Relaxed structures from a DFT study of the gas-phase ligand exchange Ir(EtCp)(chd) + AlH3 → IrH(chd) + AlH2(EtCp); chd: 1,3-cyclohexadiene

They can include metastable forms and fragments. Learned potentials proposed many of the starting structures.

A free molecule (6 C, 9 H and 1 Ir atoms, singlet), relaxed in ωB97X-D3(BJ):
16
pbc="F F F"
Ir -1.758 -0.093 0.01
C -0.351 1.229 0.999
H -0.627 1.963 1.762
C -0.375 1.535 -0.368
H -0.671 2.521 -0.736
C -0.205 0.36 -1.223
H -0.43 0.509 -2.288
C 0.955 -0.586 -0.938
H 0.813 -1.499 -1.535
H 1.902 -0.126 -1.273
C 0.982 -0.922 0.567
H 1.942 -0.642 1.034
H 0.852 -2.004 0.723
C -0.162 -0.197 1.266
H -0.35 -0.517 2.299
H -2.516 -1.531 -0.299

A free molecule (1 Al, 7 C and 11 H atoms, singlet), relaxed in ωB97X-D3(BJ):
19
pbc="F F F"
Al -0.855 0.735 1.403
C -0.522 -2.07 -1.351
H -1.068 -2.55 -2.177
H 0.489 -2.509 -1.319
H -1.038 -2.329 -0.413
C -0.469 -0.557 -1.547
H 0.014 -0.319 -2.51
H -1.496 -0.159 -1.61
C 0.26 0.181 -0.456
C 0.924 -0.381 0.67
H 1.06 -1.445 0.863
C 1.46 0.688 1.461
H 1.998 0.574 2.402
C 1.072 1.899 0.872
H 1.257 2.896 1.272
C 0.289 1.595 -0.29
H -0.153 2.32 -0.975
H -2.203 0.07 0.852
H -1.018 1.363 2.853

The reactants' complex (1 Al, 13 C, 20 H and 1 Ir atoms, singlet), relaxed in ωB97X-D3(BJ):
35
pbc="F F F"
Ir 0.149 0.693 -0.061
C -0.195 -2.882 1.595
H -0.857 -3.739 1.79
H -0.054 -2.797 0.507
H 0.784 -3.11 2.044
C -0.786 -1.598 2.171
H -0.877 -1.694 3.268
H -1.809 -1.446 1.793
C 0.024 -0.363 1.882
C 1.396 -0.288 1.491
H 2.04 -1.135 1.265
C 1.785 1.089 1.42
H 2.786 1.46 1.21
C 0.647 1.887 1.8
H 0.634 2.971 1.885
C -0.435 0.999 2.046
H -1.443 1.288 2.343
C 0.171 0.96 -2.177
H 0.797 1.665 -2.726
C -1.113 1.326 -1.649
H -1.479 2.353 -1.705
C -1.745 0.255 -0.931
H -2.617 0.539 -0.33
C -1.787 -1.156 -1.498
H -2.588 -1.226 -2.254
H -2.064 -1.852 -0.69
C -0.418 -1.525 -2.088
H -0.026 -2.447 -1.633
H -0.487 -1.723 -3.171
C 0.564 -0.386 -1.85
H 1.616 -0.619 -2.046
Al 1.695 2.906 -0.831
H 2.258 3.694 0.448
H 2.842 2.16 -1.672
H 0.588 3.737 -1.644

An intermediate (1 Al, 13 C, 20 H and 1 Ir atoms, singlet), relaxed in ωB97X-D3(BJ):
35
pbc="F F F"
Ir -0.312 0.328 -0.66
C 0.379 -0.358 3.265
H 0.216 -0.667 4.31
H 0.054 0.689 3.156
H -0.275 -0.969 2.623
C 1.849 -0.517 2.862
H 2.49 0.065 3.543
H 2.146 -1.575 2.986
C 2.123 -0.089 1.447
C 1.536 -0.75 0.27
H 1.206 -1.791 0.281
C 1.983 -0.075 -0.882
H 2.067 -0.515 -1.876
C 2.765 1.132 -0.447
H 3.659 1.398 -1.024
C 2.863 0.971 1.022
H 3.382 1.674 1.68
C -2.153 -0.326 0.248
H -2.37 -0.184 1.31
C -1.456 -1.463 -0.228
H -1.109 -2.242 0.456
C -1.101 -1.397 -1.636
H -0.413 -2.179 -1.981
C -2.185 -1.008 -2.635
H -2.869 -1.858 -2.805
H -1.708 -0.79 -3.603
C -2.954 0.225 -2.121
H -4.032 0.008 -2.015
H -2.871 1.059 -2.835
C -2.386 0.678 -0.78
H -2.769 1.639 -0.42
Al 1.135 2.236 -0.784
H -0.013 1.614 0.454
H 0.035 1.272 -2.005
H 1.09 3.766 -1.175
